Relaxed structures: amorphous Pb48Hf20Ge17Te15 oxide

A learned potential made each cell by melting and quenching, and DFT then relaxed it at 0 K.

A cell of the glass, with its volume free (Ge7Hf8O61Pb19Te6), relaxed in r2SCAN+rVV10:
101
Lattice="11.9501 0 0 0 11.9501 0 0 0 11.9501" pbc="T T T"
Te 10.605 9.881 0.745
Pb 3.244 4.879 0.798
O 1.797 6.642 1.107
O 11.477 11.582 1.181
Pb 4.566 1.2 1.342
O 8.505 11.177 1.265
O 5.879 11.165 1.581
O 9.813 2.229 1.792
Hf 11.605 3.059 1.757
Pb 5.299 7.608 1.786
O 1.115 9.383 1.766
Hf 1.45 11.391 1.833
O 1.237 1.579 2.119
O 11.108 4.928 2.053
O 6.921 1.534 2.173
Ge 1.741 7.862 2.373
O 4.775 5.605 2.461
O 3.359 11.652 2.498
Pb 8.198 3.385 2.637
Te 7.308 11.655 2.67
O 1.55 4.065 2.859
O 3.379 8.312 2.893
O 3.922 2.61 3.158
Ge 2.177 2.47 3.361
O 0.709 7.152 3.609
Hf 0.018 5.274 3.839
O 11.385 3.134 3.928
O 6.08 9.756 3.891
O 1.079 10.988 3.92
O 7.929 7.528 4.186
Pb 3.773 10.174 4.182
Pb 4.911 4.531 4.271
O 10.666 0.376 4.582
O 8.659 2.493 4.683
Pb 10.22 8.206 4.763
O 1.744 1.781 4.889
Ge 10.345 2.12 4.881
O 10.346 5.769 4.859
Ge 7.175 8.918 4.958
O 8.537 10.002 5.321
O 3.73 6.073 5.545
Te 0.41 11.73 5.459
Pb 8.273 5.481 5.566
O 1.154 4.949 5.685
O 11.669 10.029 6.125
Pb 6.029 1.702 6.16
O 11.008 2.386 6.505
O 6.521 8.491 6.548
O 1.699 7.68 6.659
O 2.204 10.817 6.655
Pb 1.282 2.859 6.833
Te 2.411 5.954 6.829
O 9.049 7.24 6.805
O 3.908 1.331 6.914
Pb 9.106 11.283 7.032
Ge 3.334 11.806 7.613
O 7.092 0.473 7.728
O 5.885 3.268 7.709
Hf 0.943 9.369 7.706
O 8.85 4.18 7.764
Te 4.294 8.715 7.854
O 4.689 10.731 8.024
Pb 10.774 5.953 8.078
Hf 7.702 7.944 8.095
Pb 9.979 2.411 8.519
O 8.783 9.637 8.549
O 6.865 6.173 8.551
O 3.913 6.86 8.594
O 11.649 8.078 8.603
O 2.703 9.237 8.889
O 11.796 10.583 8.912
O 11.878 3.56 8.954
Hf 7.211 4.188 9
O 2.513 0.247 9.13
Pb 4.023 2.968 9.074
O 5.739 8.563 9.159
Ge 6.723 0.852 9.424
O 9.276 7.25 9.549
O 7.582 2.338 9.83
Hf 10.404 9.231 9.764
O 5.044 1.077 9.902
O 5.434 4.552 10.131
Hf 5.329 6.53 10.095
Pb 0.485 0.385 10.378
Ge 0.324 4.309 10.514
O 11.355 5.82 10.539
O 7.506 11.672 10.499
O 8.503 4.756 10.563
O 1.987 4.864 10.569
Pb 3.809 10.979 10.581
Pb 1.514 7.254 10.835
O 10.251 10.95 11.071
O 7.057 6.992 11.212
Te 8.901 6.447 11.279
O 11.682 8.893 11.418
O 9.09 8.827 11.524
Pb 7.002 9.783 11.576
Pb 9.16 1 11.703
O 11.939 3.081 11.73
O 4.263 6.855 11.738
O 2.047 11.612 11.838

A cell of the glass, with its volume free (Ge7Hf8O61Pb19Te6), relaxed in r2SCAN+rVV10:
101
Lattice="11.9616 0 0 0 11.9616 0 0 0 11.9616" pbc="T T T"
Pb 0.052 2.527 0.198
O 9.603 11.681 0.265
O 10.78 4.547 0.391
O 2.965 10.696 0.457
Pb 4.291 5.862 0.58
O 1.696 5.037 0.737
Ge 8.872 1.202 0.791
O 8.959 7.407 0.755
Te 0.068 5.913 0.924
O 6.152 7.436 0.991
Pb 5.989 2.486 1.365
Te 3.105 0.192 1.616
O 7.385 0.671 1.568
O 7.493 9.753 1.654
O 10.108 1.891 1.855
Te 7.695 7.922 2.012
O 4.914 11.957 2.065
O 7.339 4.751 2.437
O 4.53 5.076 2.674
O 11.924 5.186 2.794
Hf 6.793 11.269 2.967
O 2.485 11.224 3.119
Pb 10.856 0.228 3.216
Pb 3.708 9.203 3.25
Pb 1.532 3.747 3.413
Pb 9.717 4.4 3.469
Te 6.094 5.31 3.72
O 5.716 9.821 3.87
O 8.572 11.486 3.892
O 11.928 2.208 4.076
O 9.272 6.628 4.402
O 6.408 0.726 4.502
Pb 4.597 1.916 4.625
O 5.825 3.821 4.811
O 9.102 2.496 5.01
O 2.887 9.566 5.243
Hf 8.195 0.801 5.507
O 1.772 4.891 5.555
Ge 10.142 7.388 5.665
Pb 7.296 8.931 5.722
O 10.402 0.368 5.789
O 10.913 4.47 5.794
O 11.899 7.116 5.802
Hf 10.99 2.399 5.897
Pb 3.685 6.234 5.889
O 9.836 9.088 5.884
Pb 1.797 11.566 5.946
Ge 0.296 5.452 6.301
O 7.058 6.309 6.637
O 4.967 8.31 6.73
O 0.298 10.091 6.68
O 4.383 1.499 6.828
O 8.231 11.109 6.823
O 0.784 2.248 6.937
Ge 3.426 9.133 6.853
Hf 10.389 10.727 7.046
O 7.267 1.723 7.137
O 9.675 6.791 7.342
O 2.431 7.756 7.395
Te 8.431 5.369 7.63
O 3.103 10.627 7.676
O 10.335 2.379 7.844
Ge 5.756 1.344 7.912
Pb 2.852 3.139 7.862
O 4.41 5.815 7.9
O 7.114 8.81 8.018
O 0.533 5.557 8.061
Hf 5.938 7.17 8.3
Pb 0.433 8.438 8.288
O 11.415 11.814 8.579
O 5.842 11.73 8.691
Hf 0.086 1.757 8.827
O 9.652 9.982 8.84
Hf 7.588 10.634 8.81
O 2.093 1.358 9.106
O 5.554 2.662 9.09
O 7.465 6.001 9.159
Pb 8.59 2.404 9.275
O 9.839 5.01 9.401
O 8.613 0.226 9.638
Ge 11.584 5.087 9.578
Pb 2.957 6.38 9.591
Pb 3.302 11.57 9.786
O 0.394 3.551 9.89
O 5.025 7.605 10.015
O 3.353 4.096 10.11
O 1.799 9.431 10.135
Pb 9.281 8.057 10.316
Hf 10.4 11.437 10.392
O 10.787 1.56 10.541
Ge 4.728 3.16 10.596
O 7.53 9.583 10.554
O 0.081 6.357 10.697
O 11.07 9.493 10.988
O 0.5 11.598 11.416
Pb 5.59 9.277 11.529
O 4.547 1.759 11.63
O 5.718 4.276 11.605
Pb 8.351 4.905 11.653
Te 0.881 9.789 11.732
O 8.099 2.572 11.922

A cell of the glass, with its volume free (Ge6Hf8O59Pb19Te6), relaxed in r2SCAN+rVV10:
98
Lattice="12.0187 0 0 0 12.0187 0 0 0 12.0187" pbc="T T T"
Pb 2.432 11.995 0.318
Hf 0.536 3.142 0.42
Hf 3.881 3.294 0.427
Ge 7.787 8.515 0.365
Hf 2.135 6.024 0.518
O 7.494 10.157 0.718
O 9.383 7.89 0.777
O 0.481 4.984 1.115
O 2.254 2.259 1.282
O 6.762 7.284 1.307
Pb 10.884 0.246 1.394
Pb 11.87 8.762 1.596
O 7.866 2.823 1.791
O 3.43 4.884 1.764
O 1.819 7.515 1.817
O 11.378 2.328 1.891
O 4.986 2.404 1.94
Pb 5.603 10.318 2.024
O 0.823 10.961 2.105
O 6.744 0.255 2.49
O 3.465 11.756 2.512
Pb 8.606 6.488 2.609
Te 6.567 2.044 2.91
Te 5.089 5.282 3.037
Pb 10.364 3.557 3.396
Ge 2.094 11.107 3.367
O 4.552 6.99 3.565
Pb 2.629 2.545 3.67
O 11.282 8.478 3.681
Pb 2.339 7.234 3.931
O 0.584 3.794 4.054
O 8.402 8.104 4.085
O 6.967 5.257 4.173
O 2.606 9.627 4.227
O 6.048 9.723 4.231
O 4.262 4.264 4.332
O 9.499 11.048 4.391
O 1.609 0.254 4.596
O 9.774 1.66 4.607
Te 11.138 0.12 4.785
Hf 9.949 9.079 4.978
Pb 7.6 11.793 5.433
Te 6.669 8.443 5.496
Pb 4.239 10.879 5.604
Ge 0.493 4.282 5.732
Ge 7.383 4.734 5.777
O 11.42 10.491 5.87
O 7.857 3.083 5.969
O 0.394 6.001 6.134
O 10.805 3.98 6.24
O 8.092 9.563 6.168
Pb 1.049 8.909 6.342
O 11.42 1.099 6.438
O 8.719 5.718 6.448
O 1.76 3.419 6.549
O 10.547 7.979 6.639
Hf 9.54 2.203 6.707
O 5.431 9.356 6.753
Pb 1.755 0.977 7.032
O 6.191 5.226 7.016
O 8.725 0.509 7.144
O 2.651 10.424 7.141
Hf 10.6 5.972 7.184
O 7.207 7.679 7.969
O 3.721 2.238 8.306
Te 7.322 5.89 8.479
O 9.628 2.977 8.612
Pb 9.513 8.903 8.558
Pb 2.146 4.01 8.721
O 11.71 5.017 8.701
O 1.387 8.703 8.696
O 9.648 6.679 8.888
O 0.423 2.378 9.051
Pb 6.264 9.591 9.062
Hf 2.725 10.325 9.133
O 4.444 11.639 9.223
O 1.622 11.983 9.217
Te 4.957 1.412 9.392
Ge 11.105 3.503 9.36
Pb 3.559 6.916 9.43
O 5.752 6.006 9.59
O 4.235 8.987 9.611
Pb 11.616 0.317 9.788
Ge 0.713 8.53 10.342
O 11.016 8.663 10.407
O 7.127 7.955 10.828
O 1.286 6.975 10.94
O 1.666 9.87 10.976
O 4.173 1.75 11.067
O 10.989 3.533 11.108
Pb 10.246 6.281 11.162
O 2.276 4.087 11.423
Pb 7.71 3.186 11.549
O 8.015 5.343 11.506
Hf 6.089 6.195 11.632
O 4.043 6.544 11.639
O 0.302 0.962 11.811
O 5.621 4.188 11.866

A cell of the glass, with its volume free (Ge7Hf8O61Pb19Te6), relaxed in r2SCAN+rVV10:
101
Lattice="11.8492 0 0 0 11.8492 0 0 0 11.8492" pbc="T T T"
O 1.846 8.163 0.005
Pb 6.876 3.997 0.106
Hf 3.037 6.53 0.201
Pb 7.427 11.265 0.604
O 6.652 8.55 0.896
O 10.972 9.042 0.917
O 3.69 4.698 1.01
O 1.6 1.467 1.428
O 1.517 10.274 1.417
Pb 11.666 11.758 1.613
O 1.566 6.341 1.664
O 4.119 9.724 1.664
O 4.387 7.024 1.792
Hf 0.813 8.204 1.797
Pb 1.593 4.185 2.344
Pb 8.933 7.75 2.377
Te 4.952 5.324 2.585
Hf 5.521 8.62 2.636
O 3.978 0.331 2.734
Hf 2.774 10.494 3.084
O 11.163 7.412 3.179
O 8.554 5.55 3.278
O 9.713 10.999 3.36
O 1.835 8.699 3.475
Te 4.361 1.914 3.618
Pb 9.942 3.124 3.599
O 7.19 9.377 3.573
O 0.935 11.455 3.566
O 3.507 5.022 3.74
O 5.893 6.826 3.696
O 11.475 4.675 3.962
O 4.409 9.481 4.19
Te 8.153 11.314 4.311
O 2.645 2.222 4.386
O 6.31 4.073 4.412
Ge 11.357 6.312 4.573
O 11.421 1.831 4.813
Te 7.623 5.296 4.891
O 5.282 1.136 5.022
Pb 3.175 7.196 5.008
Pb 11.32 9.652 5.009
Hf 1.289 0.851 5.104
O 2.842 11.239 5.197
O 1.067 6.475 5.37
O 8.808 0.931 5.497
O 8.857 3.93 5.478
O 8.646 10.153 5.736
Ge 4.113 10.188 5.82
O 10.238 6.719 5.888
Pb 7.008 8.643 5.884
O 11.709 11.543 6.215
Pb 1.628 4.418 6.302
O 5.682 10.562 6.489
Hf 10.411 1.273 6.606
Pb 6.409 2.219 6.693
O 3.339 8.992 6.821
O 11.222 3.228 6.868
O 1.626 1.329 7.086
O 11.806 8.859 7.238
O 4.18 2.903 7.288
O 3.087 5.972 7.296
O 8.688 8.191 7.653
Te 9.826 4.066 7.779
Hf 10.59 7.454 7.863
O 9.022 2.369 7.959
Ge 2.919 1.96 8.085
O 0.186 5.965 8.291
Pb 2.119 7.654 8.412
Pb 0.659 10.956 8.364
O 10.513 0.229 8.451
O 6.586 0.564 8.493
Pb 7.256 6.667 8.657
Pb 8.641 10.357 8.737
Pb 4.222 4.719 8.863
Pb 4.965 10.778 8.9
O 2.148 3.362 8.952
O 3.492 0.663 9.07
O 9.368 6.215 9.318
O 10.8 3.737 9.411
O 10.711 8.739 9.664
O 6.835 8.536 9.818
Hf 0.737 4.735 9.916
Ge 6.563 1.295 10.112
O 6.072 2.968 10.059
O 2.453 5.749 10.283
Pb 10.305 1.625 10.39
O 0.839 0.631 10.732
Ge 9.766 5.798 11.005
O 6.564 6.072 11
O 5.749 11.785 10.987
O 8.044 1.227 11.094
O 4.366 7.839 11.053
O 8.991 10.247 11.142
O 11.497 5.851 11.188
Ge 6.121 7.772 11.246
Ge 10.054 8.843 11.282
Te 2.05 1.829 11.504
O 0.922 3.365 11.478
O 9.017 4.376 11.613
Pb 3.056 10.006 11.554
O 9.183 7.328 11.778

A cell of the glass, with its volume free (Ge7Hf8O62Pb20Te6), relaxed in r2SCAN+rVV10:
103
Lattice="11.9829 0 0 0 11.9829 0 0 0 11.9829" pbc="T T T"
Pb 6.141 4.23 0.061
O 7.272 6.679 0.136
Pb 2.025 7.818 0.158
O 5.456 10.24 0.181
Ge 9.546 1.58 0.342
Pb 11.82 4.2 0.315
O 4.385 5.677 0.291
O 1.159 2.376 0.506
Te 7.132 11.14 0.544
Hf 3.642 11.255 0.612
Ge 0.599 0.709 0.829
Pb 5.444 7.758 0.809
O 3.715 3.255 1.148
O 10.159 2.958 1.247
O 2.761 9.601 1.298
Pb 8.823 5.595 1.357
O 8.837 0.56 1.585
O 5.077 0.337 1.663
O 10.974 10.113 1.672
O 2.414 0.468 1.779
Te 3.091 4.93 1.792
O 9.782 7.574 1.885
O 7.684 9.893 1.881
O 0.849 7.648 2.082
O 0.083 0.842 2.535
O 6.284 2.907 2.601
Ge 11.287 7.197 2.796
Hf 9.477 9.516 2.837
Ge 5.425 1.353 3.033
O 7.23 5.528 2.964
Pb 0.925 9.971 2.989
O 1.963 3.805 3.106
O 4.315 5.439 3.071
O 11.202 5.486 3.163
Pb 9.94 1.489 3.366
Hf 1.986 1.695 3.363
O 3.963 1.863 3.869
Te 6.293 4.279 4.007
O 11.043 8.486 3.987
O 6.522 0.487 4.068
O 9.701 11.058 4.108
Te 6.47 7.863 4.274
O 8.226 8.461 4.385
Pb 0.639 4.706 4.702
O 0.535 2.462 4.804
O 1.945 0.334 4.853
O 7.697 3.38 4.936
O 6.498 6.372 5.383
O 5.702 9.043 5.626
Pb 3.454 11.111 5.975
Hf 9.602 11.279 6.038
O 9.101 1.22 6.149
Pb 6.828 1.262 6.076
O 1.791 9.617 6.058
Te 3.717 3.806 6.337
Hf 0.967 1.323 6.436
Pb 9.532 3.65 6.359
O 11.556 11.837 6.421
Pb 2.302 7.444 6.59
O 7.653 10.912 6.636
Pb 9.652 7.46 6.765
O 2.743 2.323 6.951
Ge 6.645 9.569 7.079
O 10.37 9.712 7.058
O 5.368 3.535 7.186
Hf 0.339 10.15 7.414
O 3.057 5.072 7.529
O 8.501 5.491 7.551
O 7.569 8.212 7.638
O 11.76 2.441 7.654
Pb 6.368 6.003 7.737
O 1.974 11.775 7.67
O 0.579 8.121 7.994
O 3.621 7.974 8.223
O 8.766 2.958 8.334
O 5.477 10.119 8.293
Pb 10.07 1.332 9.109
Te 0.837 3.634 9.058
O 11.967 5.575 9.064
O 10.012 7.573 9.077
Pb 6.36 2.481 9.185
Ge 11.715 7.289 9.344
Ge 4.403 9.079 9.316
O 0.298 10.756 9.313
O 1.691 1.808 9.747
Pb 9.062 4.788 9.656
O 6.774 4.593 9.776
Hf 1.995 11.754 9.764
Pb 3.813 5.578 9.87
O 3.262 10.149 10.126
O 11.344 3.199 10.178
Pb 7.833 8.137 10.294
O 4.538 3.347 10.431
O 5.317 8.027 10.389
O 1.948 4.263 10.714
O 8.624 1.952 10.907
O 0.129 7.974 10.916
O 3.559 0.612 11.048
O 8.168 10.251 11.205
Hf 2.959 2.518 11.335
Pb 10.881 10.146 11.306
O 1.274 11.413 11.735
O 11.017 0.658 11.822

A cell of the glass, with its volume free (Ge7Hf8O61Pb19Te6), relaxed in r2SCAN+rVV10:
101
Lattice="11.9473 0 0 0 11.9473 0 0 0 11.9473" pbc="T T T"
Pb 3.314 4.062 0.156
O 2.698 0.747 0.339
Ge 6.012 1.558 0.349
O 8.026 10.238 0.313
O 1.39 5.57 0.388
O 8.388 5.978 0.4
O 10.621 9.892 0.384
Pb 1.939 10.055 0.351
Hf 5.995 10.093 0.6
O 6.19 7.851 1.07
Pb 10.456 7.656 1.227
Hf 8.908 2.149 1.283
Te 6.783 6.008 1.336
O 4.093 9.642 1.297
Ge 9.373 10.606 1.398
Pb 11.725 4.219 1.477
O 3.89 6.809 1.483
O 0.612 8.189 1.549
O 9.652 0.33 1.626
O 5.093 2.621 1.572
O 1.645 2.948 1.696
O 7.046 1.059 1.824
Ge 1.97 1.229 1.845
O 0.349 0.458 1.965
Hf 1.875 6.798 2.017
O 7.688 3.593 2.381
Hf 4.527 8.387 2.815
O 6.23 9.949 2.763
O 10.18 2.551 2.873
O 9.457 9.627 2.881
Te 6.208 2.686 3.129
O 2.97 0.706 3.172
Ge 11.276 1.217 3.234
O 0.906 5.543 3.187
O 2.726 7.942 3.507
O 5.333 4.272 3.724
O 5.778 7.241 3.991
Te 5.238 11.379 4.067
Pb 11.532 9.948 4.168
O 10.558 0.025 4.319
O 0.518 2.019 4.28
Pb 7.772 8.971 4.406
O 4.268 9.855 4.455
Pb 2.783 2.362 4.672
Hf 5.303 5.757 5.158
O 9.444 6.346 5.195
O 6.789 11.038 5.178
Pb 1.08 5.162 5.315
O 3.313 5.766 5.35
Te 8.904 4.599 5.48
O 4.365 0.537 5.698
Pb 8.131 0.879 5.685
O 0.551 7.282 5.83
O 7.116 4.903 5.928
Pb 2.712 8.059 5.907
O 10.122 9.372 5.961
Pb 11.442 1.603 6.353
O 1.673 1.889 6.645
O 0.005 11.375 6.844
O 5.274 6.8 6.914
Pb 10.674 7.323 7.043
O 9.815 4.456 7.171
Ge 4.921 1.117 7.298
O 6.612 1.502 7.265
Ge 10.461 10.56 7.27
O 9.067 11.654 7.367
O 4.011 2.621 7.731
O 2.784 7.043 8.148
Pb 2.296 10.837 8.104
Te 2.122 2.773 8.358
Te 4.294 5.986 8.433
O 4.51 0.032 8.623
Pb 5.948 9.261 8.731
O 10.819 9.575 8.683
O 11.503 2.55 8.818
Ge 10.099 3.617 8.842
O 1.94 0.947 8.972
O 8.63 2.678 8.998
Pb 7.944 0.492 9.351
O 5.398 7.119 9.505
O 8.007 9.348 9.491
O 10.347 5.018 9.815
Pb 6.606 3.654 9.926
Pb 8.656 6.453 10.071
O 2.657 2.752 10.286
Pb 1.252 6.641 10.281
O 2.711 10.853 10.272
O 9.862 11.749 10.28
O 3.461 5.803 10.391
Hf 9.69 9.712 10.388
Hf 3.506 0.777 10.473
O 5.098 2.175 10.824
Pb 11.577 1.15 10.874
O 10.191 7.776 10.869
O 5.376 9.17 10.913
O 2.6 8.108 11.321
Hf 4.444 7.38 11.449
O 7.493 2.38 11.638
O 5.759 5.497 11.798
O 5.391 11.884 11.849
O 10.279 2.622 11.919
